Relaxed surfaces of Hf2ScB6 (P6/mmm)

Miller indices refer to the conventional cell with roughly a = 5.4 Å, c = 3.5 Å. A slab's termination, or an adsorbate's site, needn't be the most stable one. Unless it was free, the lattice is the bulk crystal's, which may come from another functional.

A (11-21) slab (24 B, 8 Hf and 4 Sc atoms), relaxed in RPBE:
36
Lattice="6.5069 0 0 -0.4036 6.4943 0 0 0 22.2016" pbc="T T F"
B 3.688 1.597 7.654
B 1.365 3.78 7.654
Sc 3.797 4.04 7.748
B 5.612 5.972 7.688
Hf 6.108 1.872 7.865
Hf 1.489 6.213 7.865
B 4.431 0.095 8.204
B 2.119 2.255 8.167
B -0.18 4.429 8.204
B 1.318 1.403 9.642
B 5.512 3.569 9.644
B 3.22 5.723 9.644
Hf 3.798 1.745 10.061
Hf 1.506 3.899 10.061
Sc 5.702 6.067 10.071
B 6.281 2.07 10.352
B 3.973 4.228 10.351
B 1.676 6.397 10.352
B 5.519 1.259 11.85
B 0.915 5.587 11.85
B 3.223 3.429 11.85
Sc 1.494 1.59 12.131
Hf 5.69 3.758 12.14
Hf 3.397 5.912 12.14
B 3.976 1.934 12.558
B 1.684 4.088 12.558
B 5.878 6.254 12.56
B 3.168 1.068 13.998
B 0.869 3.228 13.998
B 5.077 5.402 14.035
Hf 5.707 1.444 14.337
Hf 1.087 5.785 14.337
B 1.584 1.685 14.513
Sc 3.399 3.617 14.453
B 5.831 3.876 14.548
B 3.507 6.06 14.548

A (11-21) slab with CO added as an adsorbate (24 B, 1 C, 8 Hf, 1 O and 4 Sc atoms), relaxed in RPBE with the first 18 atoms held:
38
Lattice="6.5069 0 0 -0.4036 6.4943 0 0 0 22.2016" pbc="T T F"
B 3.688 1.597 6.404
B 1.365 3.78 6.404
B 5.612 5.972 6.438
Sc 3.797 4.04 6.498
Hf 6.108 1.872 6.615
Hf 1.489 6.213 6.615
B 2.119 2.255 6.917
B 4.431 0.095 6.954
B -0.18 4.429 6.954
B 1.318 1.403 8.392
B 5.512 3.569 8.394
B 3.22 5.723 8.394
Hf 3.798 1.745 8.811
Hf 1.506 3.899 8.811
Sc 5.702 6.067 8.821
B 6.281 2.07 9.102
B 3.973 4.228 9.101
B 1.676 6.397 9.102
B 5.515 1.254 10.581
B 3.217 3.428 10.592
B 0.921 5.591 10.597
Sc 1.494 1.583 10.882
Hf 5.693 3.752 10.946
Hf 3.395 5.914 10.89
B 3.98 1.939 11.31
B 1.679 4.093 11.302
B 5.889 6.253 11.305
B 0.925 3.215 12.726
B 3.187 1.085 12.758
B 5.061 5.457 12.759
Hf 5.704 1.391 13.025
Sc 3.353 3.607 13.134
Hf 1.108 5.811 13.084
B 1.595 1.712 13.281
B 3.533 6.076 13.307
B 5.918 3.964 13.42
C 5.885 3.874 14.884
O 5.861 3.819 16.059
